Relaxed structures from a DFT study of Sn on Si's site at the perfect 60° dislocation in Si (Fd-3m)

They can include metastable forms and reference structures, such as a clean host or a free molecule. Learned potentials proposed many of the starting structures, and made any amorphous part.

The defect in the dipole's cell (Si575Sn, charge +2), relaxed in r2SCAN:
576
Lattice="18.2425 -18.9558 -1.0481 21.6862 18.9558 0.6063 0 0 15.3992" pbc="T T T"
Si 23.794 -0.411 -0.165
Si 25.934 0.42 -0.176
Si 17.622 -2.759 -0.067
Si 19.824 -16.2 0.006
Si 22.109 -15.403 0.018
Si 20.043 -6.725 0.046
Si 22.255 -5.932 0.046
Si 15.469 -3.596 -0.001
Si 22.093 -3.565 -0.035
Si 24.303 -2.749 -0.013
Si 15.483 -15.434 0.06
Si 15.639 -13.082 0.132
Si 22.274 -13.034 0.068
Si 17.844 -12.252 0.085
Si 24.548 -12.271 0.109
Si 17.889 -9.892 0.103
Si 24.592 -9.878 0.106
Si 20.1 -9.089 0.078
Si 13.497 -6.833 0.14
Si 26.836 -6.655 0.121
Si 15.64 -5.949 0.079
Si 29.08 -3.304 0.138
Si 11.298 -3.173 0.136
Si 13.539 -9.152 0.169
Si 26.849 -9.078 0.166
Si 29.089 -5.759 0.184
Si 11.339 -9.884 0.341
Si 10.892 -0.925 0.325
Si 31.538 -2.636 0.35
Si 9.128 -6.138 0.477
Si 38.804 -0.425 0.51
Si 32.275 -0.342 0.489
Si 34.537 0.391 0.533
Si 6.914 -6.784 0.604
Si 9.145 -3.854 0.59
Si 34.95 2.733 0.724
Si 4.997 -2.743 0.755
Si 30.803 3.825 0.888
Si 33.025 6.766 0.874
Si 5.439 -0.407 0.965
Si 7.712 0.316 1.034
Si 1.151 0.412 0.97
Si 30.811 6.112 0.999
Si 8.401 2.624 1.13
Si 28.597 9.866 1.137
Si 29.057 0.881 1.3
Si 28.65 3.136 1.337
Si 10.841 3.294 1.339
Si 10.84 5.747 1.294
Si 26.436 6.821 1.337
Si 13.085 9.062 1.313
Si 26.396 9.138 1.308
Si 24.303 13.07 1.347
Si 17.674 5.913 1.433
Si 24.296 5.929 1.397
Si 13.093 6.637 1.358
Si 19.887 6.708 1.432
Si 19.835 9.073 1.401
Si 15.342 9.862 1.373
Si 22.047 9.876 1.375
Si 22.097 12.238 1.395
Si 15.389 12.256 1.371
Si 17.664 13.02 1.411
Si 24.464 15.422 1.42
Si 15.619 2.728 1.494
Si 22.309 2.744 1.544
Si 17.829 3.547 1.516
Si 24.467 3.573 1.473
Si 17.835 15.388 1.462
Si 20.121 16.187 1.473
Si 13.971 -0.452 1.67
Si 20.52 -0.416 1.731
Si 16.111 0.391 1.661
Si 22.695 0.399 1.746
Si 27.163 -0.312 1.783
Si 18.759 -15.4 1.942
Si 18.746 -3.568 1.875
Si 25.533 -3.506 1.944
Si 14.372 -2.802 1.917
Si 20.932 -2.763 1.867
Si 16.524 -16.237 1.967
Si 18.932 -13.039 2
Si 21.169 -12.239 1.994
Si 21.219 -9.871 2.003
Si 16.795 -9.098 2.032
Si 23.457 -9.083 2.02
Si 16.734 -6.744 2.007
Si 23.415 -6.704 1.983
Si 18.919 -5.93 1.963
Si 25.649 -5.889 2.022
Si 12.359 -3.906 2.043
Si 27.775 -2.619 2.006
Si 14.577 -12.262 2.063
Si 14.611 -9.926 2.092
Si 27.973 -9.922 2.11
Si 30.226 -6.619 2.134
Si 12.434 -6.188 2.116
Si 32.518 -5.883 2.244
Si 10.236 -9.163 2.301
Si 32.641 -3.497 2.284
Si 34.992 -2.764 2.347
Si 31.202 0.7 2.306
Si 10.229 -6.863 2.365
Si 5.866 -5.962 2.549
Si 8.129 -2.946 2.546
Si 35.53 -0.436 2.45
Si 37.789 0.378 2.458
Si 5.944 -3.637 2.652
Si 33.963 3.615 2.666
Si 10.847 -0.893 2.769
Si 31.762 2.935 2.765
Si 34.058 5.944 2.774
Si 2.196 -0.395 2.896
Si 4.482 0.407 2.933
Si 8.57 -0.664 2.955
Si 4.956 2.745 2.992
Si 29.716 6.823 2.97
Si 29.697 9.126 3.035
Si 7.301 3.468 3.057
Si 7.421 5.858 3.091
Si 27.546 6.051 3.244
Si 9.709 6.6 3.196
Si 11.961 9.904 3.219
Si 25.307 9.937 3.225
Si 12.147 2.629 3.319
Si 14.283 5.88 3.304
Si 16.518 6.692 3.344
Si 23.19 6.723 3.318
Si 16.48 9.072 3.308
Si 23.135 9.08 3.294
Si 18.719 9.858 3.324
Si 18.773 12.228 3.334
Si 25.345 12.263 3.26
Si 21.013 13.028 3.329
Si 25.561 2.79 3.42
Si 14.394 3.497 3.382
Si 21.176 3.555 3.448
Si 27.649 3.728 3.357
Si 21.004 5.915 3.364
Si 21.195 15.39 3.389
Si 23.437 16.223 3.37
Si 12.688 0.311 3.498
Si 18.989 2.748 3.463
Si 17.21 -0.422 3.629
Si 19.375 0.399 3.626
Si 23.904 -0.396 3.691
Si 26.069 0.477 3.697
Si 15.479 -3.6 3.844
Si 22.101 -3.557 3.813
Si 11.219 -2.992 3.849
Si 17.628 -2.765 3.789
Si 24.317 -2.743 3.838
Si 19.826 -16.197 3.858
Si 15.469 -15.434 3.898
Si 22.106 -15.394 3.868
Si 22.274 -13.028 3.917
Si 17.841 -12.253 3.932
Si 20.101 -9.087 3.926
Si 20.047 -6.72 3.892
Si 15.638 -5.955 3.935
Si 22.261 -5.925 3.894
Si 15.632 -13.079 3.97
Si 24.547 -12.266 3.956
Si 17.889 -9.892 3.951
Si 24.593 -9.873 3.954
Si 13.542 -9.184 4.048
Si 26.849 -9.075 4.014
Si 13.509 -6.873 4.045
Si 26.837 -6.651 3.969
Si 29.089 -5.764 4.032
Si 29.079 -3.316 3.983
Si 11.336 -9.907 4.196
Si 31.509 -2.645 4.193
Si 32.089 -0.315 4.233
Si 9.137 -6.093 4.314
Si 34.424 0.404 4.332
Si 6.923 -6.757 4.445
Si 9.137 -3.796 4.415
Si 38.821 -0.432 4.37
Si 5.021 -2.744 4.621
Si 34.929 2.731 4.56
Si 33.013 6.742 4.732
Si 1.144 0.417 4.817
Si 30.801 3.782 4.764
Si 5.543 -0.42 4.854
Si 30.798 6.079 4.862
Si 7.883 0.295 4.971
Si 8.436 2.63 4.991
Si 28.599 9.89 4.98
Si 10.847 5.751 5.149
Si 26.423 6.861 5.13
Si 26.392 9.171 5.129
Si 10.857 3.302 5.198
Si 24.294 5.941 5.241
Si 13.097 6.639 5.21
Si 13.087 9.063 5.164
Si 15.344 9.86 5.225
Si 22.047 9.876 5.225
Si 22.099 12.238 5.246
Si 15.392 12.252 5.224
Si 24.308 13.069 5.206
Si 15.606 2.728 5.34
Si 28.717 2.973 5.312
Si 24.45 3.585 5.329
Si 17.669 5.909 5.284
Si 19.883 6.706 5.284
Si 19.834 9.072 5.251
Si 17.667 13.014 5.262
Si 17.84 15.38 5.313
Si 24.479 15.423 5.282
Si 20.123 16.183 5.323
Si 22.298 2.751 5.387
Si 17.823 3.541 5.365
Si 13.835 -0.499 5.493
Si 16.001 0.379 5.495
Si 20.537 -0.415 5.559
Si 22.702 0.406 5.556
Si 18.752 -3.571 5.728
Si 20.937 -2.762 5.716
Si 27.242 -0.325 5.68
Si 16.511 -16.235 5.809
Si 18.752 -15.403 5.79
Si 18.927 -13.042 5.849
Si 21.167 -12.241 5.844
Si 23.414 -6.705 5.833
Si 18.928 -5.93 5.813
Si 12.285 -3.738 5.805
Si 25.536 -3.51 5.796
Si 14.373 -2.806 5.754
Si 14.593 -12.276 5.918
Si 21.217 -9.872 5.853
Si 16.801 -9.096 5.882
Si 23.456 -9.085 5.87
Si 16.743 -6.741 5.857
Si 12.385 -6.062 5.932
Si 25.65 -5.892 5.874
Si 27.785 -2.642 5.86
Si 14.628 -9.95 5.952
Si 27.975 -9.915 5.959
Si 30.228 -6.614 5.984
Si 10.238 -9.144 6.141
Si 32.518 -5.873 6.091
Si 32.642 -3.483 6.126
Si 10.219 -6.842 6.204
Si 34.99 -2.759 6.189
Si 31.373 0.65 6.234
Si 35.476 -0.422 6.253
Si 37.761 0.382 6.286
Si 5.883 -5.957 6.404
Si 8.19 -2.945 6.42
Si 29.091 0.876 6.407
Si 5.988 -3.628 6.515
Si 33.998 3.622 6.527
Si 31.811 2.934 6.631
Si 34.072 5.948 6.628
Si 2.184 -0.394 6.727
Si 4.448 0.418 6.742
Si 4.957 2.75 6.833
Si 29.706 6.849 6.811
Si 8.771 -0.721 6.912
Si 7.302 3.483 6.897
Si 7.421 5.869 6.936
Si 29.699 9.148 6.875
Si 9.709 6.608 7.044
Si 27.576 3.888 7.116
Si 27.5 6.172 7.055
Si 23.139 9.084 7.145
Si 11.963 9.907 7.069
Si 25.321 9.92 7.08
Si 25.361 12.255 7.113
Si 12.15 2.598 7.178
Si 14.391 3.487 7.236
Si 14.28 5.872 7.157
Si 21.009 5.915 7.214
Si 16.515 6.687 7.196
Si 23.195 6.729 7.169
Si 16.478 9.067 7.159
Si 18.717 9.855 7.175
Si 18.771 12.223 7.185
Si 21.01 13.024 7.179
Si 21.19 15.385 7.238
Si 23.426 16.225 7.214
Si 18.988 2.748 7.311
Si 25.559 2.789 7.256
Si 21.175 3.554 7.299
Si 17.206 -0.417 7.441
Si 12.751 0.285 7.422
Si 23.814 -0.405 7.517
Si 19.381 0.399 7.45
Si 25.956 0.439 7.505
Si 17.62 -2.759 7.631
Si 19.829 -16.2 7.705
Si 22.112 -15.401 7.717
Si 20.046 -6.722 7.745
Si 22.258 -5.927 7.745
Si 15.468 -3.596 7.698
Si 22.099 -3.561 7.662
Si 24.309 -2.741 7.683
Si 15.481 -15.434 7.758
Si 15.637 -13.082 7.83
Si 22.277 -13.033 7.767
Si 17.843 -12.252 7.783
Si 24.55 -12.269 7.808
Si 17.89 -9.891 7.802
Si 24.594 -9.875 7.805
Si 20.101 -9.087 7.777
Si 13.496 -6.832 7.839
Si 26.842 -6.649 7.82
Si 15.639 -5.949 7.778
Si 29.094 -3.306 7.839
Si 11.297 -3.172 7.836
Si 13.539 -9.15 7.868
Si 26.85 -9.074 7.865
Si 29.095 -5.759 7.885
Si 11.339 -9.881 8.04
Si 10.892 -0.924 8.026
Si 31.539 -2.635 8.052
Si 9.128 -6.137 8.176
Si 38.816 -0.428 8.205
Si 32.233 -0.325 8.155
Si 34.511 0.395 8.215
Si 6.914 -6.783 8.303
Si 9.145 -3.853 8.29
Si 34.949 2.731 8.423
Si 4.998 -2.744 8.455
Si 30.795 3.843 8.586
Si 33.024 6.77 8.574
Si 5.441 -0.408 8.666
Si 7.713 0.315 8.734
Si 1.159 0.411 8.667
Si 30.808 6.127 8.699
Si 8.402 2.624 8.83
Si 28.596 9.869 8.836
Si 29.045 0.909 8.861
Si 28.639 3.161 9.02
Si 10.842 3.294 9.039
Si 10.841 5.746 8.994
Si 26.428 6.834 9.02
Si 13.086 9.061 9.013
Si 26.392 9.148 9
Si 24.303 13.069 9.048
Si 17.674 5.913 9.133
Si 24.291 5.935 9.095
Si 13.093 6.636 9.058
Si 19.887 6.708 9.132
Si 19.835 9.073 9.101
Si 15.343 9.86 9.074
Si 22.047 9.876 9.075
Si 22.097 12.237 9.095
Si 15.391 12.254 9.071
Si 17.666 13.017 9.11
Si 24.465 15.42 9.121
Si 15.618 2.729 9.194
Si 22.3 2.746 9.24
Si 17.829 3.547 9.215
Si 24.454 3.58 9.172
Si 17.838 15.385 9.16
Si 20.124 16.185 9.172
Si 13.971 -0.451 9.37
Si 20.516 -0.416 9.418
Si 27.178 -0.301 9.449
Si 16.11 0.392 9.361
Si 22.689 0.401 9.422
Si 18.761 -15.4 9.638
Si 18.745 -3.568 9.573
Si 25.537 -3.502 9.641
Si 14.372 -2.801 9.616
Si 20.932 -2.763 9.563
Si 16.527 -16.238 9.662
Si 18.932 -13.039 9.698
Si 21.17 -12.238 9.692
Si 21.22 -9.87 9.702
Si 16.795 -9.098 9.73
Si 23.458 -9.082 9.719
Si 16.734 -6.743 9.705
Si 23.417 -6.702 9.681
Si 18.919 -5.929 9.66
Si 25.652 -5.886 9.721
Si 12.359 -3.905 9.743
Si 27.78 -2.613 9.697
Si 14.577 -12.262 9.761
Si 14.612 -9.925 9.791
Si 27.974 -9.922 9.808
Si 30.228 -6.621 9.834
Si 12.435 -6.186 9.816
Si 32.519 -5.883 9.943
Si 10.237 -9.159 10
Si 32.642 -3.497 9.982
Si 34.994 -2.764 10.043
Si 31.174 0.711 9.977
Si 10.229 -6.86 10.064
Si 35.536 -0.437 10.12
Si 37.794 0.378 10.143
Si 8.129 -2.946 10.247
Si 5.866 -5.963 10.25
Si 5.944 -3.638 10.352
Si 33.957 3.616 10.362
Si 10.846 -0.892 10.471
Si 31.754 2.939 10.455
Si 34.057 5.946 10.472
Si 2.197 -0.396 10.597
Si 4.483 0.407 10.633
Si 8.57 -0.664 10.656
Si 4.957 2.744 10.692
Si 29.717 6.829 10.673
Si 29.698 9.131 10.735
Si 7.301 3.467 10.757
Si 7.421 5.858 10.79
Si 27.536 6.078 10.926
Si 9.709 6.6 10.895
Si 11.962 9.902 10.919
Si 25.308 9.933 10.926
Si 12.147 2.628 11.019
Si 27.621 3.764 11.02
Si 14.284 5.879 11.005
Si 16.519 6.691 11.045
Si 23.19 6.725 11.02
Si 16.48 9.071 11.009
Si 23.135 9.081 10.995
Si 18.719 9.858 11.025
Si 18.773 12.227 11.035
Si 25.346 12.26 10.961
Si 21.014 13.027 11.029
Si 25.549 2.796 11.116
Si 14.394 3.497 11.083
Si 21.175 3.556 11.149
Si 21.004 5.915 11.065
Si 21.196 15.389 11.089
Si 23.438 16.221 11.071
Si 12.689 0.311 11.199
Si 18.989 2.748 11.162
Si 17.215 -0.42 11.327
Si 19.38 0.4 11.322
Si 26.036 0.474 11.346
Si 23.88 -0.401 11.364
Si 15.481 -3.598 11.543
Si 22.096 -3.56 11.509
Si 11.219 -2.992 11.549
Si 17.63 -2.763 11.488
Si 24.312 -2.749 11.533
Si 19.824 -16.197 11.556
Si 15.472 -15.432 11.592
Si 22.105 -15.395 11.566
Si 22.273 -13.029 11.616
Si 17.843 -12.253 11.629
Si 17.889 -9.891 11.649
Si 20.1 -9.088 11.624
Si 20.045 -6.722 11.591
Si 15.641 -5.952 11.634
Si 22.258 -5.928 11.592
Si 15.634 -13.077 11.667
Si 24.546 -12.267 11.655
Si 24.591 -9.875 11.653
Si 13.548 -9.177 11.747
Si 26.848 -9.078 11.712
Si 13.512 -6.868 11.744
Si 26.834 -6.655 11.668
Si 29.087 -5.765 11.729
Si 29.073 -3.316 11.678
Si 11.342 -9.896 11.895
Si 31.511 -2.642 11.891
Si 32.126 -0.32 11.885
Si 9.137 -6.093 12.014
Si 34.45 0.402 12.003
Si 6.924 -6.759 12.146
Si 9.137 -3.796 12.115
Si 38.815 -0.431 12.065
Si 5.021 -2.744 12.321
Si 34.933 2.734 12.252
Si 33.023 6.755 12.43
Si 1.139 0.417 12.514
Si 30.814 3.798 12.456
Si 5.541 -0.42 12.556
Si 30.812 6.09 12.561
Si 7.882 0.294 12.672
Si 8.435 2.63 12.691
Si 28.601 9.889 12.683
Si 10.847 5.751 12.848
Si 26.426 6.854 12.837
Si 26.394 9.165 12.832
Si 10.857 3.302 12.898
Si 24.295 5.939 12.943
Si 13.097 6.639 12.91
Si 13.087 9.063 12.864
Si 15.343 9.86 12.925
Si 22.048 9.876 12.927
Si 22.099 12.238 12.947
Si 15.392 12.253 12.924
Si 24.309 13.065 12.908
Si 15.608 2.727 13.041
Si 28.699 3.068 12.95
Si 24.45 3.584 13.033
Si 17.671 5.909 12.985
Si 19.885 6.705 12.985
Si 19.835 9.071 12.952
Si 17.666 13.015 12.961
Si 17.839 15.381 13.012
Si 24.479 15.42 12.983
Si 20.122 16.184 13.021
Si 22.299 2.749 13.088
Si 17.826 3.54 13.066
Si 13.838 -0.498 13.193
Si 16.006 0.379 13.195
Si 20.541 -0.414 13.258
Si 27.047 -0.437 13.333
Si 22.708 0.405 13.254
Si 18.753 -3.57 13.427
Si 20.938 -2.762 13.415
Si 16.507 -16.235 13.507
Si 18.749 -15.405 13.489
Si 18.924 -13.045 13.549
Si 21.163 -12.247 13.544
Si 23.399 -6.724 13.533
Si 18.93 -5.929 13.512
Si 12.286 -3.738 13.505
Si 25.505 -3.553 13.495
Si 14.374 -2.806 13.454
Si 27.741 -2.697 13.548
Si 14.603 -12.268 13.617
Si 21.211 -9.88 13.552
Si 16.805 -9.093 13.582
Si 23.447 -9.099 13.57
Si 16.745 -6.738 13.556
Si 12.386 -6.062 13.632
Si 25.63 -5.924 13.574
Si 14.633 -9.943 13.651
Si 27.974 -9.916 13.658
Si 30.226 -6.612 13.683
Si 10.24 -9.145 13.842
Si 32.516 -5.871 13.789
Si 32.642 -3.481 13.825
Si 10.22 -6.843 13.904
Si 34.989 -2.757 13.887
Si 35.472 -0.421 13.949
Si 31.592 0.656 13.926
Si 37.757 0.382 13.983
Si 5.883 -5.958 14.105
Si 8.19 -2.946 14.12
Sn 29.118 0.76 14.051
Si 5.988 -3.628 14.215
Si 34.02 3.642 14.222
Si 31.839 2.955 14.321
Si 34.085 5.963 14.326
Si 2.177 -0.392 14.427
Si 4.443 0.419 14.442
Si 4.955 2.75 14.533
Si 29.709 6.842 14.513
Si 8.771 -0.721 14.612
Si 7.3 3.483 14.597
Si 7.419 5.869 14.635
Si 29.701 9.142 14.577
Si 9.708 6.607 14.743
Si 27.587 3.878 14.824
Si 27.503 6.163 14.768
Si 23.141 9.082 14.846
Si 11.961 9.909 14.769
Si 25.325 9.912 14.785
Si 25.363 12.249 14.815
Si 12.15 2.598 14.878
Si 14.391 3.487 14.936
Si 14.28 5.872 14.857
Si 21.012 5.913 14.915
Si 16.515 6.687 14.896
Si 23.199 6.727 14.871
Si 16.478 9.067 14.858
Si 18.716 9.856 14.875
Si 18.77 12.225 14.885
Si 21.009 13.025 14.879
Si 21.188 15.387 14.938
Si 23.424 16.226 14.913
Si 18.992 2.747 15.013
Si 25.568 2.778 14.953
Si 21.18 3.551 15.003
Si 17.212 -0.417 15.143
Si 12.752 0.285 15.121
Si 19.39 0.398 15.154
